Relaxed structures from a DFT study of the aqueous equilibrium [Co(SO4)(H2O)5] + SO4²⁻ ⇌ [Co(SO4)2(H2O)4]²⁻ + H2O; ligand, in any protonation state: sulfate

They can include metastable forms and fragments. Learned potentials proposed many of the starting structures.

A dissolved species (1 Co, 8 H, 12 O and 2 S atoms, charge -2, quartet), relaxed in B3LYP-D4 in a continuum of water:
23
pbc="F F F"
Co 0 -0.001 0
O 1.925 0.766 0.238
S 2.817 0.504 1.432
O 2.129 1.036 2.643
O 2.988 -0.971 1.564
O 4.108 1.169 1.222
O -1.925 -0.768 -0.239
S -2.818 -0.504 -1.432
O -2.99 0.971 -1.56
O -4.107 -1.171 -1.223
O -2.13 -1.031 -2.644
O 0.677 -1.939 0.637
O 0.416 -0.468 -2.059
O -0.677 1.938 -0.637
O -0.416 0.468 2.058
H 0.784 -2.564 -0.096
H 1.591 -1.766 0.991
H 0.736 0.295 -2.564
H -0.466 -0.705 -2.455
H -1.591 1.765 -0.991
H -0.783 2.563 0.097
H 0.466 0.707 2.454
H -0.736 -0.294 2.565

A dissolved species (1 Co, 6 H, 11 O and 2 S atoms, charge -2, quartet), relaxed in B3LYP-D4 in a continuum of water:
20
pbc="F F F"
Co 0.229 0.14 0.202
O 0.014 -1.181 -1.359
S -1.233 -1.295 -2.217
O -2.371 -1.639 -1.32
O -1.475 0.031 -2.849
O -1.021 -2.334 -3.228
O 2.386 0.254 -0.027
S 2.646 -0.624 1.177
O 2.946 0.236 2.344
O 3.712 -1.592 0.921
O 1.314 -1.307 1.395
O 0.517 1.583 1.786
O -1.766 -0.24 0.875
O -0.475 1.73 -1.051
H -1.169 2.26 -0.63
H -2.309 0.563 0.923
H -0.194 1.619 2.446
H -2.164 -0.785 0.142
H -0.919 1.254 -1.805
H 1.331 1.326 2.273

A dissolved species (1 Co, 8 H, 12 O and 2 S atoms, charge -2, quartet), relaxed in B3LYP-D4 in a continuum of water:
23
pbc="F F F"
Co -0.029 -0.038 0.214
O -1.345 -0.521 -1.329
S -1.585 -1.922 -1.847
O -2.585 -1.872 -2.919
O -0.287 -2.455 -2.35
O -2.058 -2.758 -0.708
O 0.868 1.46 -0.949
S 1.137 2.867 -0.467
O 1.829 3.616 -1.521
O 1.975 2.779 0.765
O -0.172 3.497 -0.13
O -1.441 1.405 0.951
O 1.233 0.472 1.867
O 1.404 -1.458 -0.543
O -0.915 -1.601 1.415
H -1.112 2.285 0.622
H -1.445 1.472 1.919
H 1.639 1.34 1.591
H 1.972 -0.143 1.995
H 1.64 -2.14 0.105
H 0.917 -1.937 -1.269
H -1.376 -2.172 0.742
H -0.263 -2.175 1.846

A dissolved species (1 Co, 8 H, 12 O and 2 S atoms, charge -2, quartet), relaxed in B3LYP-D4 in a continuum of water:
23
pbc="F F F"
Co 0.21 -0.053 0.135
O 0.298 0.909 -1.707
S 0.988 0.356 -2.936
O 2.428 0.159 -2.602
O 0.368 -0.96 -3.26
O 0.828 1.304 -4.043
O -1.844 0.339 0.33
S -2.491 0.915 1.569
O -2.187 0.003 2.71
O -1.883 2.251 1.828
O -3.937 1.026 1.352
O 0.65 1.811 1.107
O -0.221 -1.937 -0.847
O 2.305 -0.556 -0.029
O 0.199 -0.983 2.06
H -1.163 -2.152 -0.768
H 0.22 -1.952 2.024
H 1.219 1.708 1.885
H 2.47 -1.506 0.077
H -0.685 -0.736 2.45
H 2.528 -0.351 -0.978
H -0.227 2.131 1.454
H -0.075 -1.729 -1.81

A dissolved species (1 Co, 8 H, 12 O and 2 S atoms, charge -2, quartet), relaxed in B3LYP-D4 in a continuum of water:
23
pbc="F F F"
Co -0.012 -0.14 -0.033
O -0.845 0.955 1.564
S -0.617 0.685 3.031
O -1.367 1.663 3.828
O -1.076 -0.705 3.321
O 0.847 0.788 3.298
O 0.447 1.598 -1.082
S 0.373 1.726 -2.589
O 0.777 3.081 -2.978
O -1.029 1.441 -3.006
O 1.286 0.706 -3.18
O 1.889 -0.013 0.98
O -0.615 -1.93 1.005
O -1.893 -0.213 -1.088
O 0.922 -1.353 -1.535
H 0.319 -1.998 -1.937
H -2.124 -1.097 -1.414
H 0.091 -2.592 1.07
H 1.667 0.26 1.912
H -0.803 -1.635 1.939
H -1.731 0.344 -1.896
H 2.345 -0.865 1.052
H 1.147 -0.706 -2.26

A dissolved species (1 Co, 6 H, 11 O and 2 S atoms, charge -2, quartet), relaxed in B3LYP-D4 in a continuum of water:
20
pbc="F F F"
Co 0.413 -0.302 0.447
O 0.097 -1.893 -0.768
S -1.293 -2.443 -1.056
O -1.843 -2.958 0.229
O -2.134 -1.323 -1.552
O -1.175 -3.51 -2.052
O 1.832 0.486 -0.77
S 1.932 1.979 -1.052
O 0.606 2.442 -1.535
O 2.978 2.196 -2.054
O 2.266 2.653 0.234
O 1.085 1.005 1.96
O -1.192 0.868 -0.239
O -0.643 -1.334 1.958
H 1.564 1.738 1.482
H 0.382 1.428 2.477
H -0.738 1.527 -0.821
H -1.677 0.237 -0.827
H -1.196 -2.01 1.475
H -1.263 -0.788 2.467

A dissolved species (1 Co, 6 H, 11 O and 2 S atoms, charge -2, quartet), relaxed in B3LYP-D4 in a continuum of water:
20
pbc="F F F"
Co 0.361 -0.492 0.016
O -1.151 -1.161 1.174
S -2.601 -1.203 0.707
O -2.968 0.16 0.244
O -2.678 -2.161 -0.43
O -3.437 -1.635 1.828
O 1.223 0.589 1.505
S 1.866 1.944 1.245
O 2.339 2.492 2.519
O 2.996 1.725 0.298
O 0.844 2.821 0.618
O -0.675 1.109 -0.872
O -0.272 -1.845 -1.533
O 2.193 -0.453 -0.99
H -0.297 1.893 -0.402
H 2.138 -0.34 -1.952
H 0.247 -2.665 -1.551
H 2.661 0.354 -0.632
H -1.597 0.979 -0.535
H -1.191 -2.112 -1.259

A dissolved species (1 Co, 6 H, 11 O and 2 S atoms, charge -2, quartet), relaxed in B3LYP-D4 in a continuum of water:
20
pbc="F F F"
Co 0.237 -0.039 0.184
O -1.069 -0.849 -1.194
S -2.303 -0.134 -1.709
O -2.994 -1.001 -2.667
O -3.172 0.176 -0.539
O -1.86 1.135 -2.351
O 1.933 0.616 1.336
S 2.877 -0.394 0.716
O 2.147 -0.808 -0.542
O 2.996 -1.562 1.615
O 4.177 0.205 0.416
O 0.174 -1.865 1.349
O -1.368 0.747 1.336
O 0.322 1.767 -0.944
H 1.083 -2.028 1.683
H -0.396 -1.82 2.133
H -2.171 0.613 0.76
H -1.306 1.704 1.484
H -0.434 1.69 -1.587
H 1.129 1.847 -1.476

A dissolved species (1 Co, 4 H, 10 O and 2 S atoms, charge -2, quartet), relaxed in B3LYP-D4 in a continuum of water:
17
pbc="F F F"
Co -0.191 0.386 -0.207
O -0.756 2.041 -1.196
S -2.241 2.081 -0.803
O -2.358 0.864 0.075
O -2.521 3.311 -0.058
O -3.072 1.96 -2.003
O 1.787 0.134 -0.575
S 2.531 -1.056 0.016
O 1.877 -2.291 -0.496
O 3.935 -0.983 -0.392
O 2.389 -0.984 1.496
O 0.09 0.341 1.836
O -0.658 -1.512 -0.865
H 0.933 -0.179 1.951
H -0.592 -0.089 2.375
H -1.346 -2.001 -0.387
H 0.192 -2.023 -0.769

A dissolved species (1 Co, 6 H, 11 O and 2 S atoms, charge -2, quartet), relaxed in B3LYP-D4 in a continuum of water:
20
pbc="F F F"
Co 0.159 -0.269 0.064
O -0.148 1.504 1.057
S -1.135 2.564 0.602
O -2.49 1.948 0.59
O -0.757 2.972 -0.781
O -1.072 3.701 1.524
O 0.731 -1.581 1.709
S 1.161 -2.688 0.775
O 0.482 -2.314 -0.527
O 0.723 -4 1.248
O 2.628 -2.624 0.591
O 2.292 0.114 -0.08
O -1.946 -0.654 0.226
O -0.086 0.63 -1.851
H -0.822 0.258 -2.362
H 2.575 0.426 -0.954
H -2.344 -1.059 -0.559
H -0.348 1.569 -1.642
H 2.743 -0.747 0.061
H -2.347 0.251 0.31

A dissolved species (1 Co, 6 H, 11 O and 2 S atoms, charge -2, quartet), relaxed in B3LYP-D4 in a continuum of water:
20
pbc="F F F"
Co 0.102 -0.313 -0.108
O -0.198 1.537 0.788
S -1.26 2.526 0.355
O -2.584 1.851 0.472
O -1.007 2.878 -1.071
O -1.193 3.712 1.214
O 0.54 -1.548 1.641
S 1.098 -2.669 0.794
O 0.552 -2.355 -0.585
O 0.648 -3.979 1.261
O 2.573 -2.565 0.763
O 2.222 0.06 -0.277
O -1.981 -0.703 0.001
O -0.222 0.526 -2.05
H -0.484 1.471 -1.873
H 2.69 -0.71 0.115
H -2.392 0.179 0.218
H 0.591 0.568 -2.578
H 2.533 0.843 0.204
H -2.228 -1.308 0.718

A dissolved species (1 Co, 8 H, 12 O and 2 S atoms, charge -2, quartet), relaxed in B3LYP-D4 in a continuum of water:
23
pbc="F F F"
Co -0.031 0.06 0.007
O -1.022 -1.075 1.45
S -2.525 -1.159 1.605
O -2.844 -2.02 2.749
O -3.087 -1.714 0.341
O -3.042 0.224 1.813
O 0.968 1.189 -1.431
S 2.472 1.262 -1.584
O 2.978 -0.124 -1.794
O 2.799 2.123 -2.726
O 3.036 1.812 -0.319
O 1.256 -1.609 -0.405
O -1.499 -0.551 -1.47
O 1.387 0.726 1.482
O -1.331 1.722 0.413
H 1.974 -1.224 -0.979
H -1.129 -1.166 -2.122
H -0.903 2.409 0.946
H 1.813 -0.007 1.954
H -2.169 -1.074 -0.953
H -2.045 1.333 0.988
H 0.833 -2.306 -0.93
H 2.111 1.171 0.964

A dissolved species (1 Co, 8 H, 12 O and 2 S atoms, charge -2, quartet), relaxed in B3LYP-D4 in a continuum of water:
23
pbc="F F F"
Co 0 0.063 0.042
O -0.978 -1.169 1.391
S -2.478 -1.22 1.597
O -2.786 -2.235 2.61
O -3.109 -1.554 0.289
O -2.925 0.131 2.036
O 0.993 1.314 -1.276
S 2.497 1.396 -1.443
O 2.987 0.045 -1.838
O 2.808 2.394 -2.471
O 3.083 1.775 -0.127
O 1.352 -1.56 -0.462
O -1.422 -0.479 -1.487
O 1.396 0.614 1.604
O -1.309 1.691 0.576
H 2.036 -1.127 -1.041
H -1.072 -1.131 -2.113
H -2.009 1.276 1.148
H 1.794 -0.162 2.029
H -2.141 -0.945 -0.979
H -1.78 2.058 -0.188
H 0.926 -2.234 -1.013
H 2.138 1.061 1.115

A dissolved species (1 Co, 8 H, 12 O and 2 S atoms, charge -2, quartet), relaxed in B3LYP-D4 in a continuum of water:
23
pbc="F F F"
Co 0.082 -0.06 0.024
O 0.469 0.082 2.053
S -0.264 0.99 3.021
O -1.709 0.632 2.979
O -0.082 2.394 2.559
O 0.29 0.801 4.366
O -0.347 -0.192 -2.007
S 0.376 -1.09 -2.989
O 0.2 -2.499 -2.538
O 1.823 -0.734 -2.955
O -0.188 -0.888 -4.328
O 0.274 -2.218 0.124
O -0.035 2.092 -0.094
O -2.04 -0.162 0.449
O 2.193 -0.034 -0.402
H -0.489 -2.62 0.566
H 0.218 -2.508 -0.826
H -0.859 2.405 -0.498
H -0.07 2.388 0.855
H -2.106 0.149 1.392
H -2.559 0.469 -0.074
H 2.243 -0.247 -1.373
H 2.58 0.85 -0.302

A dissolved species (1 Co, 8 H, 12 O and 2 S atoms, charge -2, quartet), relaxed in B3LYP-D4 in a continuum of water:
23
pbc="F F F"
Co -0.052 -0.178 0.083
O -0.308 1.831 0.64
S -0.504 2.302 2.062
O -1.699 1.604 2.618
O -0.693 3.757 2.069
O 0.704 1.915 2.846
O 1.583 0.316 -1.113
S 1.8 -0.184 -2.524
O 0.643 0.262 -3.352
O 3.06 0.359 -3.041
O 1.835 -1.674 -2.482
O -1.681 -0.74 1.353
O 0.163 -2.255 -0.482
O 1.264 -0.455 1.756
O -1.365 0.113 -1.601
H -1.852 0.077 1.899
H -2.506 -0.926 0.878
H 0.771 -2.216 -1.27
H -0.663 -2.644 -0.81
H 1.179 0.38 2.294
H 0.983 -1.175 2.342
H -0.747 0.195 -2.377
H -1.915 -0.664 -1.788

A dissolved species (1 Co, 8 H, 12 O and 2 S atoms, charge -2, quartet), relaxed in B3LYP-D4 in a continuum of water:
23
pbc="F F F"
Co -0.009 -0.22 -0.048
O -0.628 1.198 1.389
S -0.392 1.101 2.876
O -0.971 2.277 3.536
O -1.033 -0.155 3.365
O 1.079 1.026 3.107
O 0.726 1.267 -1.32
S 0.549 1.264 -2.822
O 1.173 2.465 -3.386
O -0.913 1.233 -3.113
O 1.187 0.027 -3.357
O 1.914 -0.264 0.928
O -0.828 -1.741 1.239
O -1.897 -0.151 -1.059
O 0.652 -1.724 -1.418
H -0.055 -2.329 -1.69
H -1.715 0.393 -1.875
H -0.23 -2.491 1.384
H 1.764 0.172 1.811
H -0.937 -1.299 2.127
H -2.57 0.332 -0.555
H 2.226 -1.161 1.123
H 0.907 -1.22 -2.24

A dissolved species (1 Co, 6 H, 11 O and 2 S atoms, charge -2, quartet), relaxed in B3LYP-D4 in a continuum of water:
20
pbc="F F F"
Co 0.184 0.253 0.093
O -0.42 -3.184 0.55
S -1.092 -2.565 -0.628
O -0.242 -1.396 -1.083
O -1.221 -3.523 -1.729
O -2.422 -2.033 -0.218
O 2.169 0.429 -0.758
S 1.809 1.644 -1.584
O 0.298 1.6 -1.613
O 2.241 2.864 -0.864
O 2.379 1.57 -2.928
O 0.686 1.969 1.318
O 0.584 -1.024 1.749
O -1.852 0.402 0.689
H -2.251 -0.458 0.383
H 1.231 2.569 0.76
H 0.257 -1.922 1.467
H -2.34 1.106 0.234
H 0.078 -0.796 2.545
H -0.075 2.495 1.614

A dissolved species (1 Co, 6 H, 11 O and 2 S atoms, charge -2, quartet), relaxed in B3LYP-D4 in a continuum of water:
20
pbc="F F F"
Co 0.21 0.258 0.024
O -0.429 -3.111 0.705
S -1.004 -2.611 -0.576
O -0.133 -1.466 -1.058
O -1.022 -3.662 -1.596
O -2.372 -2.072 -0.334
O 2.131 0.671 -0.882
S 1.579 1.757 -1.779
O 0.094 1.475 -1.78
O 1.823 3.072 -1.142
O 2.145 1.686 -3.125
O 0.613 2.045 1.18
O 0.769 -0.946 1.699
O -1.833 0.35 0.619
H -1.964 0.382 1.58
H 1.032 2.685 0.561
H 0.406 -0.649 2.548
H -2.215 -0.523 0.321
H 0.35 -1.829 1.51
H -0.18 2.487 1.525

A dissolved species with 12 outer waters (1 Co, 32 H, 24 O and 2 S atoms, charge -2, quartet), relaxed in B3LYP-D4 in a continuum of water:
59
pbc="F F F"
Co 0.613 0.248 0.775
O 0.817 1.345 -1.052
S 1.676 0.881 -2.199
O 3.078 0.783 -1.732
O 1.189 -0.45 -2.645
O 1.563 1.864 -3.298
O -1.316 0.964 0.99
S -1.977 1.382 2.271
O -1.903 0.238 3.227
O -1.27 2.556 2.822
O -3.394 1.694 1.972
O 1.311 1.939 1.923
O -0.145 -1.364 -0.428
O 2.587 -0.542 0.656
O 0.496 -0.857 2.622
H -1.127 -1.34 -0.531
H 0.379 -1.827 2.457
H 1.791 1.588 2.714
H 2.551 -1.536 0.619
H -0.353 -0.557 3.03
H 2.997 -0.24 -0.182
H 0.503 2.377 2.277
H 0.218 -1.184 -1.323
O -2.655 -2.226 1.991
H -2.399 -1.396 2.448
H -2.768 -1.96 1.048
O -5.197 -0.461 2.297
H -4.593 0.306 2.203
H -4.6 -1.227 2.243
O -0.869 2.197 -4.555
H -1.12 1.363 -4.98
H 0.031 2.033 -4.187
O 3.754 2.38 -4.928
H 3.38 2.525 -5.809
H 2.976 2.187 -4.359
O -1.706 2.386 -1.883
H -0.878 2.02 -1.507
H -1.563 2.337 -2.854
O 2.423 0.551 3.998
H 3.326 0.268 3.789
H 1.842 -0.152 3.627
O 3.496 2.806 0.275
H 3.424 2.143 -0.441
H 2.726 2.612 0.845
O -0.173 -3.422 2.006
H -0.146 -4.078 2.718
H -1.113 -3.103 1.972
O -2.865 -1.387 -0.634
H -3.285 -1.95 -1.301
H -3.281 -0.484 -0.724
O 2.411 -2.921 -2.217
H 1.913 -3.528 -2.785
H 2.028 -2.034 -2.401
O 2.311 -3.225 0.53
H 1.404 -3.34 0.878
H 2.235 -3.233 -0.453
O -3.867 1.113 -0.771
H -3.772 1.362 0.173
H -3.114 1.578 -1.216

A dissolved species with 12 outer waters (1 Co, 32 H, 24 O and 2 S atoms, charge -2, quartet), relaxed in B3LYP-D4 in a continuum of water:
59
pbc="F F F"
Co 0.259 -0.202 0.141
O 0.535 0.897 -1.609
S 0.949 0.34 -2.951
O 2.208 -0.416 -2.777
O -0.135 -0.554 -3.427
O 1.14 1.479 -3.875
O -1.712 0.492 0.32
S -2.25 1.311 1.467
O -1.962 0.578 2.733
O -1.539 2.615 1.487
O -3.696 1.486 1.272
O 0.981 1.509 1.202
O -0.481 -1.892 -0.999
O 2.237 -1.053 -0.143
O 0.064 -1.177 2.012
H -1.422 -2.148 -0.777
H -0.382 -2.058 1.994
H 1.502 1.306 2.023
H 2.148 -2.03 -0.028
H -0.576 -0.599 2.487
H 2.384 -0.917 -1.113
H 0.226 2.087 1.452
H -0.48 -1.632 -1.946
O -2.688 0.331 -2.316
H -1.871 0.052 -2.773
H -2.409 0.427 -1.381
O -1.561 -3.383 2.133
H -2.218 -2.911 2.703
H -1.356 -4.216 2.584
O -3.353 -1.71 3.316
H -2.876 -0.853 3.192
H -3.651 -1.721 4.238
O -0.722 3.33 -1.179
H -1.02 3.234 -0.251
H -0.364 2.441 -1.392
O 1.802 3.846 -2.459
H 1.636 3.054 -3.015
H 0.967 3.938 -1.958
O -4.761 -1.122 0.933
H -4.484 -0.18 0.936
H -4.486 -1.432 1.821
O 3.045 2.855 -0.124
H 2.73 3.175 -0.999
H 2.246 2.462 0.29
O 1.421 -3.672 -0.094
H 0.635 -3.202 -0.458
H 1.145 -3.975 0.784
O 4.282 0.541 0.896
H 3.646 -0.121 0.543
H 4.016 1.369 0.438
O 2.737 0.918 3.149
H 2.57 0.053 3.553
H 3.401 0.745 2.434
O 3.531 1.686 -5.287
H 2.701 1.575 -4.772
H 4.185 1.159 -4.804
O -2.865 -2.795 -0.258
H -3.532 -2.145 0.068
H -2.48 -3.173 0.563
